Relaxed point defects in La2Zn2SbAsO2 (Pmma)

Each is one defect in a periodic cell, named by the atoms that it adds and removes. Nearby atoms may have rearranged, and its site needn't be the most stable one. Unless it was free, the lattice is the bulk crystal's, which may come from another functional.

Sb in place of one La atom (As8La15O16Sb9Zn16, charge -1, atomic moments summing to 0.6 μB), loosely relaxed in r2SCAN:
64
Lattice="11.7619 0 0 0 -11.8101 0 5.8809 -5.9051 -9.3566" pbc="T T T"
O 11.748 -10.269 -9.351
O 8.821 -7.397 -9.351
O 8.826 -10.324 -9.346
O 14.821 -10.488 -9.196
O 14.831 -7.242 -9.185
La 10.295 -14.775 -8.213
La 16.157 -14.774 -8.18
La 7.33 -11.816 -8.196
La 13.276 -11.819 -8.186
La 16.119 -8.868 -8.209
La 7.329 -5.917 -8.187
La 13.275 -5.926 -8.186
La 10.196 -8.865 -8.102
As 13.147 -14.77 -6.426
Sb 10.271 -11.799 -6.367
As 7.351 -14.764 -6.255
Sb 4.423 -11.841 -6.289
As 13.23 -8.859 -6.26
Sb 4.418 -5.87 -6.271
Sb 10.277 -5.926 -6.34
As 7.321 -8.858 -6.236
Zn 14.634 -13.453 -4.773
Zn 11.761 -13.393 -4.763
Zn 11.779 -4.325 -4.758
Zn 8.833 -13.39 -4.685
Zn 8.813 -10.259 -4.666
Zn 2.945 -10.237 -4.674
Zn 11.76 -10.248 -4.705
Zn 2.955 -7.486 -4.689
Zn 8.813 -7.478 -4.678
Zn 11.759 -7.48 -4.67
Zn 8.824 -4.332 -4.653
Zn 14.653 -4.254 -4.709
Zn 5.872 -13.391 -4.637
Zn 5.908 -10.275 -4.633
Zn 5.896 -7.459 -4.598
Zn 5.896 -4.321 -4.646
As 10.355 -2.956 -3.157
Sb 13.24 -11.835 -3.081
As 4.419 -8.878 -3.077
As 10.29 -8.873 -3.105
Sb 13.243 -5.894 -3.061
Sb 7.386 -11.87 -2.992
Sb 7.38 -5.876 -2.983
As 4.446 -2.948 -3.031
La 4.393 -11.815 -1.209
La 10.279 -11.846 -1.169
La 1.446 -8.867 -1.203
La 7.356 -8.87 -1.195
La 4.396 -5.913 -1.199
La 10.276 -5.884 -1.172
La 1.468 -2.956 -1.204
Sb 6.842 -2.969 -1.201
O 5.862 -10.36 -0.04
O 2.924 -10.335 -0.028
O 8.816 -10.306 -0.007
O 11.763 -10.334 -0.008
O 2.925 -7.397 -0.033
O 5.863 -7.382 -0.04
O 8.819 -7.434 -0.016
O 11.764 -7.4 -0.009
O 0.031 -4.426 -0.024
O 5.861 -1.558 -0.019
O 0.038 -1.495 -0.015

La in place of one O atom (As8La17O15Sb8Zn16, charge +1, atomic moments summing to 0.9 μB), relaxed in r2SCAN:
64
Lattice="11.7619 0 0 0 -11.8101 0 5.8809 -5.9051 -9.3566" pbc="T T T"
O 8.758 -16.225 -9.291
O 11.743 -16.229 -9.299
O 5.883 -13.356 -9.3
O 8.816 -13.296 -9.31
O 11.776 -13.288 -9.285
O 14.714 -13.252 -9.287
O 5.88 -10.366 -9.296
O 8.825 -10.32 -9.275
O 11.787 -10.304 -9.303
O 14.728 -10.329 -9.307
O 8.858 -7.393 -9.278
O 11.771 -7.372 -9.296
O 14.675 -16.132 -9.096
O 5.981 -7.448 -9.084
O 14.656 -7.449 -9.117
La 10.284 -14.759 -8.126
La 7.35 -11.824 -8.121
La 13.233 -11.786 -8.118
La 10.32 -8.867 -8.11
La 16.176 -9 -7.993
La 13.119 -5.901 -7.999
La 16.097 -14.564 -7.928
La 7.538 -5.983 -7.927
As 7.233 -14.896 -6.303
As 13.342 -14.858 -6.289
Sb 10.301 -11.804 -6.282
As 7.246 -8.751 -6.283
As 13.354 -8.736 -6.266
Sb 4.46 -5.863 -6.344
Sb 10.322 -5.908 -6.282
Sb 4.401 -11.788 -6.175
Zn 8.638 -13.555 -4.847
Zn 12.002 -13.544 -4.823
Zn 8.596 -10.036 -4.808
Zn 11.969 -10.041 -4.792
Zn 11.839 -4.4 -4.651
Zn 3.009 -13.479 -4.577
Zn 5.831 -13.48 -4.609
Zn 3.002 -10.11 -4.571
Zn 5.808 -10.097 -4.584
Zn 2.994 -7.369 -4.632
Zn 5.879 -7.368 -4.636
Zn 8.779 -7.38 -4.631
Zn 11.84 -7.379 -4.622
Zn 3.006 -4.381 -4.645
Zn 5.874 -4.39 -4.575
Zn 8.789 -4.417 -4.633
La 10.296 -11.78 -3.284
As 10.288 -8.735 -3.162
As 10.333 -3.023 -3.199
Sb 7.206 -11.775 -3.072
Sb 13.373 -11.811 -3.027
As 4.415 -8.703 -3.017
Sb 13.294 -5.871 -2.962
As 4.421 -3.031 -3.005
Sb 7.345 -5.894 -2.934
La 1.533 -8.798 -1.173
La 10.304 -5.908 -1.167
La 4.417 -11.808 -1.134
La 7.37 -8.855 -1.082
La 4.436 -5.878 -1.127
La 1.477 -2.942 -1.078
La 7.394 -2.91 -1.102
La 10.323 -11.804 -0.365

La in place of one O atom (As8La17O15Sb8Zn16, charge +3), loosely relaxed in r2SCAN:
64
Lattice="11.7619 0 0 0 -11.8101 0 5.8809 -5.9051 -9.3566" pbc="T T T"
O 8.735 -16.226 -9.285
O 11.742 -16.227 -9.291
O 5.881 -13.392 -9.312
O 8.824 -13.293 -9.308
O 11.777 -13.293 -9.272
O 14.709 -13.243 -9.297
O 5.885 -10.369 -9.302
O 8.821 -10.317 -9.268
O 11.794 -10.297 -9.303
O 14.736 -10.316 -9.316
O 8.866 -7.394 -9.287
O 11.784 -7.365 -9.299
O 14.706 -7.402 -9.158
O 14.704 -16.113 -9.086
O 5.986 -7.422 -9.082
La 10.287 -14.765 -8.115
La 7.344 -11.824 -8.126
La 13.235 -11.778 -8.122
La 10.326 -8.868 -8.11
La 16.188 -9.007 -7.998
La 13.107 -5.894 -7.994
La 16.047 -14.517 -7.891
La 7.579 -6.03 -7.896
As 7.181 -14.93 -6.331
As 13.344 -14.853 -6.274
Sb 10.294 -11.812 -6.289
As 7.246 -8.753 -6.272
As 13.368 -8.729 -6.286
Sb 4.468 -5.847 -6.348
Sb 10.327 -5.947 -6.232
Sb 4.381 -11.78 -6.145
Zn 8.568 -13.578 -4.916
Zn 12.021 -13.546 -4.821
Zn 8.576 -10.062 -4.821
Zn 11.997 -10.055 -4.843
Zn 2.999 -7.357 -4.652
Zn 8.747 -4.442 -4.664
Zn 5.804 -13.502 -4.621
Zn 3.005 -10.078 -4.567
Zn 5.802 -10.083 -4.586
Zn 8.765 -7.411 -4.577
Zn 11.871 -7.399 -4.589
Zn 5.895 -7.342 -4.632
Zn 3.027 -4.367 -4.629
Zn 11.841 -4.405 -4.647
Zn 3.001 -13.476 -4.533
Zn 5.859 -4.398 -4.541
La 10.278 -11.823 -3.348
As 10.29 -2.992 -3.267
As 10.318 -8.834 -3.177
Sb 7.209 -11.794 -3.096
Sb 13.334 -11.767 -3.017
As 4.435 -8.692 -3.019
Sb 13.298 -5.849 -2.958
As 4.421 -3.015 -2.974
Sb 7.356 -5.893 -2.91
La 1.6 -8.742 -1.205
La 10.305 -5.913 -1.164
La 4.415 -11.806 -1.132
La 7.355 -8.845 -1.079
La 4.445 -5.871 -1.118
La 1.492 -2.949 -1.076
La 7.383 -2.92 -1.104
La 10.32 -11.793 -0.318

La in place of one O atom (As8La17O15Sb8Zn16, charge -1, atomic moments summing to 0.9 μB), loosely relaxed in r2SCAN:
64
Lattice="11.7619 0 0 0 -11.8101 0 5.8809 -5.9051 -9.3566" pbc="T T T"
O 8.773 -16.22 -9.269
O 11.748 -16.227 -9.287
O 5.891 -13.35 -9.296
O 8.822 -13.3 -9.341
O 11.773 -13.287 -9.319
O 14.714 -13.25 -9.286
O 5.883 -10.361 -9.3
O 8.831 -10.322 -9.311
O 11.787 -10.302 -9.345
O 14.729 -10.315 -9.308
O 8.863 -7.397 -9.264
O 11.784 -7.374 -9.286
O 14.649 -16.112 -9.085
O 5.999 -7.467 -9.074
O 14.659 -7.444 -9.103
La 10.289 -14.747 -8.127
La 7.363 -11.825 -8.136
La 13.22 -11.778 -8.143
La 10.329 -8.883 -8.123
La 16.181 -8.969 -8.007
La 13.146 -5.901 -8.002
La 16.102 -14.578 -7.938
La 7.534 -5.988 -7.916
As 7.249 -14.871 -6.304
As 13.325 -14.828 -6.269
Sb 4.382 -11.775 -6.255
Sb 10.288 -11.822 -6.331
As 7.282 -8.762 -6.259
Sb 4.458 -5.859 -6.337
Sb 10.339 -5.933 -6.291
As 13.317 -8.761 -6.236
Zn 8.645 -13.496 -4.838
Zn 11.968 -13.515 -4.791
Zn 8.62 -10.101 -4.793
Zn 11.924 -10.114 -4.782
Zn 5.825 -13.423 -4.653
Zn 8.823 -4.384 -4.665
Zn 11.818 -4.394 -4.65
Zn 2.994 -13.407 -4.582
Zn 2.976 -10.163 -4.579
Zn 5.794 -10.133 -4.629
Zn 2.986 -7.388 -4.637
Zn 5.889 -7.382 -4.638
Zn 8.828 -7.426 -4.585
Zn 11.789 -7.429 -4.579
Zn 2.989 -4.357 -4.642
Zn 5.876 -4.354 -4.585
La 10.288 -11.808 -3.205
As 10.335 -3.077 -3.128
Sb 7.15 -11.767 -3.049
Sb 13.371 -11.802 -2.954
As 10.292 -8.755 -3.033
As 4.415 -8.73 -3.042
Sb 7.356 -5.881 -2.967
Sb 13.293 -5.882 -2.976
As 4.419 -2.996 -3.036
La 1.512 -8.824 -1.167
La 4.436 -5.883 -1.156
La 10.304 -5.901 -1.175
La 4.422 -11.806 -1.116
La 7.392 -8.87 -1.097
La 1.459 -2.925 -1.089
La 7.437 -2.871 -1.118
La 10.371 -11.746 -0.41

La in place of one O atom (As8La17O15Sb8Zn16, charge -3), loosely relaxed in r2SCAN:
64
Lattice="11.7619 0 0 0 -11.8101 0 5.8809 -5.9051 -9.3566" pbc="T T T"
O 11.855 -16.221 -9.316
O 11.815 -13.293 -9.321
O 14.761 -13.316 -9.287
O 11.734 -10.354 -9.336
O 5.892 -10.281 -9.326
O 8.832 -10.298 -9.295
O 8.806 -7.351 -9.254
O 8.999 -16.112 -9.203
O 5.989 -13.156 -9.223
O 8.89 -13.24 -9.198
La 16.977 -17.038 -9.051
La 16.128 -8.784 -8.349
La 13.334 -5.966 -8.349
La 13.256 -11.811 -8.172
La 10.443 -14.732 -8.054
La 7.373 -11.7 -8.053
La 10.291 -8.845 -8.139
La 16.369 -14.531 -7.795
La 7.643 -5.703 -7.693
As 7.301 -14.792 -6.277
Sb 4.285 -11.674 -6.315
As 7.326 -8.736 -6.298
Sb 10.501 -6.011 -6.309
As 13.329 -14.724 -6.216
As 13.255 -8.813 -6.24
Sb 4.407 -5.884 -6.227
Sb 10.24 -11.866 -6.117
Zn 5.727 -13.414 -4.822
Zn 5.742 -10.041 -4.779
Zn 8.801 -4.466 -4.842
Zn 8.673 -10.175 -4.673
Zn 11.789 -10.215 -4.719
Zn 11.942 -4.441 -4.712
Zn 8.603 -13.558 -4.553
Zn 11.808 -13.494 -4.629
Zn 2.918 -13.27 -4.561
Zn 14.624 -10.167 -4.586
Zn 8.919 -7.503 -4.628
Zn 2.944 -7.428 -4.58
Zn 5.882 -7.416 -4.619
Zn 2.985 -4.303 -4.591
Zn 5.856 -4.31 -4.568
Zn 11.82 -7.535 -4.548
Sb 6.982 -11.745 -3.202
As 10.307 -3.267 -3.233
As 10.339 -8.95 -3.015
As 4.385 -8.822 -3.028
Sb 7.402 -5.931 -3.007
As 4.369 -2.883 -3.004
Sb 13.145 -11.709 -2.898
Sb 13.251 -5.919 -2.93
La 9.892 -12.288 -2.187
La 7.225 -3.041 -1.317
La 7.487 -8.89 -1.182
La 1.483 -2.872 -1.172
La 4.369 -11.77 -1.088
La 4.398 -5.936 -1.13
La 10.339 -5.94 -1.125
La 1.547 -8.808 -0.958
O 11.518 -1.56 -0.452
O 8.844 -10.529 -0.33
O 8.707 -1.593 -0.32
O 8.791 -4.436 -0.04
O 5.864 -1.519 -0.026

La in place of one O atom (As8La17O15Sb8Zn16, charge +2, atomic moments summing to 0.4 μB), loosely relaxed in r2SCAN:
64
Lattice="11.7619 0 0 0 -11.8101 0 5.8809 -5.9051 -9.3566" pbc="T T T"
O 8.775 -16.222 -9.278
O 11.752 -16.225 -9.293
O 5.885 -13.342 -9.299
O 8.821 -13.297 -9.275
O 11.786 -13.296 -9.27
O 14.719 -13.245 -9.303
O 5.884 -10.354 -9.302
O 8.821 -10.309 -9.265
O 11.795 -10.295 -9.296
O 14.737 -10.315 -9.318
O 8.863 -7.387 -9.292
O 11.781 -7.364 -9.303
O 14.698 -7.405 -9.169
O 14.7 -16.123 -9.107
O 5.979 -7.415 -9.106
La 10.302 -14.766 -8.102
La 7.342 -11.809 -8.112
La 13.247 -11.781 -8.124
La 10.323 -8.855 -8.11
La 16.187 -8.979 -8.012
La 13.129 -5.894 -8.008
La 16.088 -14.541 -7.917
La 7.56 -5.994 -7.914
Sb 4.457 -5.857 -6.353
As 7.195 -14.915 -6.316
As 13.358 -14.864 -6.271
Sb 10.311 -11.795 -6.319
As 7.232 -8.73 -6.269
As 13.377 -8.716 -6.276
Sb 4.384 -11.781 -6.155
Sb 10.322 -5.934 -6.232
Zn 8.576 -13.583 -4.898
Zn 11.996 -10.053 -4.852
Zn 12.023 -13.561 -4.821
Zn 8.566 -10.053 -4.834
Zn 5.797 -13.495 -4.601
Zn 3.001 -10.08 -4.564
Zn 5.789 -10.069 -4.579
Zn 3.008 -7.351 -4.631
Zn 8.763 -7.407 -4.575
Zn 11.872 -7.401 -4.582
Zn 5.867 -7.344 -4.624
Zn 3.012 -4.398 -4.631
Zn 5.856 -4.4 -4.561
Zn 8.75 -4.439 -4.633
Zn 11.864 -4.426 -4.624
Zn 3.005 -13.482 -4.534
La 10.248 -11.844 -3.411
As 10.313 -8.833 -3.181
As 10.308 -3.034 -3.241
Sb 7.193 -11.788 -3.094
Sb 13.329 -11.774 -3.029
As 4.412 -8.696 -3.003
As 4.414 -3.045 -2.981
Sb 7.335 -5.897 -2.91
Sb 13.308 -5.886 -2.934
La 10.312 -5.903 -1.166
La 4.416 -11.797 -1.131
La 1.558 -8.781 -1.136
La 7.364 -8.85 -1.083
La 4.437 -5.881 -1.098
La 1.488 -2.944 -1.081
La 7.383 -2.918 -1.106
La 10.329 -11.78 -0.4

La in place of one O atom (As8La17O15Sb8Zn16, charge -2, atomic moments summing to 0.4 μB), relaxed in r2SCAN:
64
Lattice="11.7619 0 0 0 -11.8101 0 5.8809 -5.9051 -9.3566" pbc="T T T"
O 8.826 -13.294 -9.356
O 11.777 -13.297 -9.353
O 8.785 -16.215 -9.253
O 11.759 -16.229 -9.292
O 5.895 -13.336 -9.278
O 14.708 -13.247 -9.294
O 5.883 -10.353 -9.309
O 8.826 -10.32 -9.34
O 14.723 -10.308 -9.301
O 8.866 -7.405 -9.267
O 11.793 -7.381 -9.276
O 14.639 -16.095 -9.071
O 6.012 -7.479 -9.07
O 14.675 -7.426 -9.117
La 13.209 -11.786 -8.159
La 10.299 -14.745 -8.137
La 7.366 -11.815 -8.142
La 10.323 -8.896 -8.133
La 16.182 -8.956 -8.026
La 13.156 -5.899 -8.012
La 16.085 -14.554 -7.927
La 7.548 -6.001 -7.913
Sb 10.263 -11.85 -6.414
As 7.247 -14.867 -6.31
Sb 4.361 -11.764 -6.268
Sb 4.466 -5.856 -6.339
Sb 10.342 -5.946 -6.285
As 13.307 -14.801 -6.237
As 7.3 -8.768 -6.233
As 13.296 -8.776 -6.232
Zn 8.646 -13.498 -4.846
Zn 11.939 -13.455 -4.785
Zn 8.649 -10.168 -4.823
Zn 11.9 -10.158 -4.798
Zn 5.82 -13.393 -4.675
Zn 2.989 -7.402 -4.659
Zn 8.828 -4.389 -4.672
Zn 2.999 -4.333 -4.66
Zn 2.948 -10.18 -4.566
Zn 5.801 -10.156 -4.621
Zn 11.774 -7.461 -4.553
Zn 5.901 -7.389 -4.634
Zn 11.786 -4.363 -4.624
Zn 5.883 -4.34 -4.581
Zn 2.971 -13.36 -4.535
Zn 8.885 -7.481 -4.54
La 10.276 -11.811 -3.211
As 4.411 -8.737 -3.058
As 10.291 -3.106 -3.083
Sb 7.14 -11.792 -3.029
Sb 7.36 -5.891 -2.978
Sb 13.303 -5.878 -3.001
As 4.425 -2.983 -3.042
Sb 13.364 -11.771 -2.877
As 10.34 -8.743 -2.925
La 1.512 -8.812 -1.168
La 4.437 -5.885 -1.171
La 10.306 -5.897 -1.175
La 4.426 -11.807 -1.106
La 7.412 -8.886 -1.119
La 1.445 -2.918 -1.109
La 7.444 -2.871 -1.127
La 10.401 -11.715 -0.439
O 5.903 -4.4 -0.007

La in place of one As atom (As7La17O16Sb8Zn16, charge +2), loosely relaxed in r2SCAN:
64
Lattice="11.7619 0 0 0 -11.8101 0 5.8809 -5.9051 -9.3566" pbc="T T T"
O 11.747 -10.337 -9.35
O 8.832 -13.316 -9.243
O 5.943 -16.191 -9.147
O 8.763 -16.099 -9.019
O 6.067 -13.409 -8.939
La 10.702 -14.756 -8.231
La 13.255 -11.783 -8.195
La 7.338 -11.448 -8.238
La 10.307 -8.837 -8.199
La 16.114 -8.847 -8.213
La 13.244 -5.952 -8.213
La 15.995 -14.82 -8.095
La 7.278 -6.12 -8.131
La 7.659 -14.564 -7.395
Sb 10.151 -11.964 -6.337
Sb 4.483 -11.854 -6.296
As 13.135 -8.938 -6.253
Sb 4.286 -6.02 -6.306
Sb 10.227 -5.806 -6.291
As 13.244 -14.749 -6.174
As 7.351 -8.846 -6.205
Zn 6.021 -4.212 -5.116
Zn 5.935 -13.53 -4.657
Zn 2.951 -10.264 -4.654
Zn 8.806 -10.293 -4.668
Zn 11.675 -10.316 -4.725
Zn 8.827 -7.452 -4.653
Zn 14.616 -7.549 -4.656
Zn 8.66 -13.556 -4.612
Zn 2.978 -13.364 -4.626
Zn 11.689 -13.385 -4.622
Zn 5.859 -10.237 -4.639
Zn 5.814 -7.463 -4.645
Zn 11.731 -7.481 -4.645
Zn 2.994 -4.371 -4.621
Zn 11.747 -4.329 -4.611
Zn 8.768 -4.224 -4.613
As 10.304 -8.888 -3.091
Sb 7.301 -5.851 -3.105
As 4.418 -2.979 -3.083
Sb 7.329 -11.814 -3.011
Sb 13.207 -11.767 -3.029
As 4.365 -8.877 -3.041
Sb 13.208 -5.945 -2.983
As 10.339 -2.952 -2.975
La 1.487 -8.853 -1.252
La 7.458 -8.852 -1.337
La 1.465 -2.887 -1.329
La 4.398 -11.803 -1.172
La 10.298 -11.799 -1.186
La 4.416 -5.899 -1.199
La 10.258 -5.885 -1.203
La 7.321 -2.961 -1.249
O 5.961 -10.337 -0.098
O 6.002 -7.379 -0.104
O 11.727 -4.369 -0.081
O 2.946 -4.33 -0.086
O 8.817 -10.333 -0.038
O 8.868 -7.39 -0.047
O 8.808 -4.436 -0.03
O 2.928 -1.462 -0.038
O 5.853 -1.479 -0.022
O 8.798 -1.497 -0.042
O 11.741 -1.505 -0.04

La in place of one As atom (As7La17O16Sb8Zn16, charge +4), loosely relaxed in r2SCAN:
64
Lattice="11.7619 0 0 0 -11.8101 0 5.8809 -5.9051 -9.3566" pbc="T T T"
O 11.755 -10.342 -9.345
O 14.714 -10.332 -9.343
O 11.762 -7.384 -9.344
O 14.714 -7.378 -9.348
O 8.736 -13.393 -9.133
O 5.966 -16.149 -9.017
O 8.738 -16.146 -9.031
O 5.968 -13.381 -9.037
La 10.616 -14.758 -8.158
La 13.229 -11.778 -8.188
La 7.358 -11.504 -8.179
La 10.326 -8.869 -8.189
La 16.143 -8.861 -8.182
La 7.368 -6.262 -8.171
La 13.231 -5.937 -8.18
La 15.815 -14.745 -8.149
La 7.31 -14.805 -7.68
Sb 4.478 -11.873 -6.295
Sb 10.194 -11.906 -6.312
Sb 4.504 -5.817 -6.3
Sb 10.22 -5.848 -6.297
As 13.237 -14.746 -6.173
As 7.36 -8.85 -6.175
As 13.233 -8.864 -6.23
Zn 6.001 -13.461 -4.669
Zn 8.702 -13.481 -4.654
Zn 5.868 -10.251 -4.657
Zn 11.738 -10.275 -4.67
Zn 2.966 -7.453 -4.663
Zn 11.723 -4.332 -4.667
Zn 8.711 -4.248 -4.68
Zn 2.977 -13.358 -4.632
Zn 11.723 -13.359 -4.624
Zn 2.959 -10.264 -4.641
Zn 8.857 -10.255 -4.63
Zn 5.854 -7.458 -4.623
Zn 8.852 -7.463 -4.632
Zn 11.734 -7.472 -4.642
Zn 2.985 -4.333 -4.628
Zn 5.984 -4.242 -4.62
As 10.255 -2.97 -3.084
As 4.467 -2.933 -3.068
Sb 7.354 -11.817 -3.026
Sb 13.232 -11.79 -2.987
As 4.379 -8.864 -3.041
As 10.336 -8.87 -3.035
Sb 7.36 -5.882 -3.019
Sb 13.233 -5.912 -3.016
La 1.525 -8.813 -1.465
La 7.349 -8.864 -1.344
La 1.463 -2.958 -1.332
La 4.431 -11.818 -1.159
La 4.418 -5.906 -1.162
La 10.286 -5.899 -1.159
La 7.363 -2.948 -1.192
La 10.297 -11.797 -1.14
O 5.925 -10.333 -0.06
O 8.778 -10.328 -0.055
O 5.928 -7.393 -0.075
O 8.772 -7.383 -0.073
O 2.945 -4.381 -0.072
O 11.753 -4.381 -0.057
O 2.955 -1.542 -0.072
O 11.755 -1.534 -0.059

La in place of one As atom (As7La17O16Sb8Zn16, charge -2), loosely relaxed in r2SCAN:
64
Lattice="11.7619 0 0 0 -11.8101 0 5.8809 -5.9051 -9.3566" pbc="T T T"
O 8.838 -13.312 -9.3
O 5.861 -10.399 -9.268
O 8.748 -16.18 -9.162
O 8.852 -10.388 -9.232
La 7.258 -6.158 -8.43
La 16.093 -14.757 -8.277
La 10.419 -14.704 -8.194
La 13.242 -11.785 -8.247
La 10.338 -8.87 -8.154
La 16.1 -8.879 -8.206
La 13.24 -5.894 -8.207
La 7.331 -11.854 -8.11
Sb 10.383 -11.806 -6.266
Sb 4.249 -11.749 -6.302
As 7.305 -8.871 -6.295
Sb 10.293 -5.821 -6.305
Sb 4.52 -5.737 -6.254
La 7.506 -4.131 -6.329
As 13.269 -14.735 -6.217
As 13.255 -8.739 -6.25
Zn 6.039 -13.619 -5.664
Zn 8.471 -13.44 -5.106
Zn 8.798 -7.437 -4.772
Zn 5.828 -10.287 -4.702
Zn 8.787 -10.266 -4.688
Zn 11.802 -10.173 -4.655
Zn 5.907 -7.465 -4.687
Zn 3.065 -7.428 -4.683
Zn 11.723 -7.425 -4.695
Zn 11.79 -13.37 -4.597
Zn 2.995 -13.342 -4.579
Zn 14.665 -10.144 -4.635
Zn 2.933 -4.28 -4.583
Zn 11.857 -4.341 -4.637
Zn 5.611 -3.834 -4.277
Zn 9.177 -3.924 -4.188
Sb 7.294 -11.873 -3.153
Sb 7.37 -5.786 -3.172
As 4.445 -8.851 -3.057
As 10.255 -8.821 -3.148
Sb 13.255 -11.727 -2.974
Sb 13.278 -5.995 -3.024
As 4.091 -2.894 -2.75
As 10.728 -2.934 -2.775
La 10.216 -11.804 -1.318
La 7.351 -8.844 -1.326
La 7.326 -2.914 -1.292
La 4.437 -11.808 -1.191
La 1.482 -8.87 -1.152
La 4.398 -5.876 -1.194
La 10.315 -5.887 -1.229
La 1.5 -3.12 -1.165
O 11.692 -10.356 -0.073
O 5.885 -10.301 -0.053
O 8.763 -10.324 -0.094
O 5.911 -7.369 -0.066
O 8.787 -7.366 -0.103
O 8.809 -4.393 -0.066
O 11.656 -1.551 -0.081
O 8.781 -1.467 -0.051
O 11.762 -7.413 -0.025
O 5.889 -4.396 -0.034
O 2.978 -1.547 -0.011
O 5.889 -1.466 -0.018

La in place of one As atom (As7La17O16Sb8Zn16, charge +3, atomic moments summing to 0.5 μB), loosely relaxed in r2SCAN:
64
Lattice="11.7619 0 0 0 -11.8101 0 5.8809 -5.9051 -9.3566" pbc="T T T"
O 11.762 -10.332 -9.353
O 8.76 -13.362 -9.148
O 5.946 -16.168 -8.995
O 8.738 -16.136 -9.025
O 5.975 -13.374 -9.033
La 13.232 -11.77 -8.186
La 7.373 -11.493 -8.168
La 10.335 -8.858 -8.189
La 16.131 -8.864 -8.182
La 13.227 -5.95 -8.178
La 15.829 -14.767 -8.11
La 10.612 -14.741 -8.14
La 7.347 -6.246 -8.139
La 7.332 -14.777 -7.648
Sb 4.464 -11.867 -6.289
Sb 10.256 -11.843 -6.315
Sb 4.415 -5.907 -6.311
Sb 10.237 -5.855 -6.289
As 13.235 -14.746 -6.153
As 7.357 -8.853 -6.161
As 13.222 -8.869 -6.239
Zn 8.696 -13.51 -4.785
Zn 6 -4.22 -4.811
Zn 5.977 -13.497 -4.693
Zn 11.749 -10.259 -4.692
Zn 14.704 -7.477 -4.683
Zn 8.73 -4.222 -4.703
Zn 2.989 -13.373 -4.6
Zn 11.701 -13.354 -4.607
Zn 2.951 -10.261 -4.643
Zn 5.862 -10.259 -4.637
Zn 8.857 -10.267 -4.625
Zn 5.844 -7.452 -4.623
Zn 8.853 -7.463 -4.615
Zn 11.737 -7.478 -4.636
Zn 2.998 -4.355 -4.621
Zn 11.724 -4.329 -4.635
Sb 7.347 -5.862 -3.055
As 4.452 -2.973 -3.065
As 10.277 -2.957 -3.062
Sb 7.358 -11.839 -3.046
Sb 13.231 -11.783 -2.984
As 4.373 -8.868 -3.033
As 10.341 -8.873 -3.027
Sb 13.225 -5.919 -3.003
La 1.538 -8.81 -1.441
La 7.359 -8.861 -1.328
La 1.465 -2.946 -1.322
La 4.417 -11.803 -1.153
La 4.424 -5.9 -1.168
La 10.299 -5.914 -1.151
La 7.362 -2.951 -1.216
La 10.298 -11.795 -1.136
O 5.936 -7.387 -0.066
O 8.788 -7.391 -0.054
O 2.952 -4.368 -0.062
O 2.949 -1.521 -0.055
O 5.92 -10.326 -0.048
O 8.775 -10.33 -0.039
O 8.835 -4.432 -0.001
O 11.76 -4.385 -0.045
O 5.878 -1.473 -0.006
O 8.825 -1.481 -0.002
O 11.754 -1.532 -0.044

La in place of one As atom (As7La17O16Sb8Zn16, charge +1, atomic moments summing to 0.6 μB), loosely relaxed in r2SCAN:
64
Lattice="11.7619 0 0 0 -11.8101 0 5.8809 -5.9051 -9.3566" pbc="T T T"
O 11.763 -10.326 -9.351
O 8.835 -13.301 -9.3
O 5.936 -16.174 -9.13
O 8.777 -16.111 -9.092
O 6.005 -13.361 -9.07
La 10.625 -14.737 -8.259
La 7.365 -11.503 -8.269
La 13.247 -11.784 -8.193
La 10.313 -8.838 -8.203
La 16.133 -8.845 -8.217
La 13.234 -5.938 -8.217
La 15.999 -14.798 -8.096
La 7.309 -6.081 -8.111
La 7.577 -14.555 -7.308
Sb 10.138 -11.978 -6.321
Sb 4.517 -11.873 -6.297
As 13.143 -8.949 -6.256
Sb 4.282 -6.02 -6.304
Sb 10.247 -5.802 -6.286
As 13.242 -14.743 -6.184
As 7.362 -8.843 -6.225
Zn 6.025 -4.27 -5.115
Zn 2.964 -10.282 -4.668
Zn 8.798 -10.293 -4.671
Zn 11.669 -10.324 -4.729
Zn 5.881 -10.241 -4.657
Zn 14.616 -7.56 -4.657
Zn 8.83 -7.453 -4.662
Zn 5.909 -13.605 -4.619
Zn 8.671 -13.572 -4.567
Zn 2.974 -13.361 -4.629
Zn 11.692 -13.39 -4.615
Zn 5.833 -7.462 -4.649
Zn 11.733 -7.489 -4.649
Zn 2.998 -4.361 -4.618
Zn 11.749 -4.319 -4.61
Zn 8.735 -4.236 -4.619
As 4.379 -8.882 -3.059
As 10.296 -8.891 -3.097
Sb 7.317 -5.872 -3.079
Sb 7.327 -11.818 -3.006
Sb 13.208 -11.759 -3.03
Sb 13.212 -5.944 -2.993
As 4.37 -2.97 -3.034
As 10.357 -2.959 -2.956
La 7.443 -8.849 -1.325
La 1.47 -2.873 -1.316
La 4.388 -11.796 -1.173
La 10.309 -11.786 -1.169
La 1.493 -8.845 -1.228
La 4.431 -5.881 -1.225
La 10.278 -5.9 -1.185
La 7.337 -2.96 -1.244
O 5.95 -10.335 -0.098
O 5.986 -7.357 -0.109
O 11.729 -4.361 -0.082
O 2.974 -4.33 -0.093
O 8.814 -10.324 -0.028
O 8.845 -7.386 -0.036
O 8.814 -4.434 -0.016
O 2.939 -1.461 -0.025
O 5.864 -1.478 -0.02
O 8.805 -1.489 -0.034
O 11.751 -1.487 -0.026
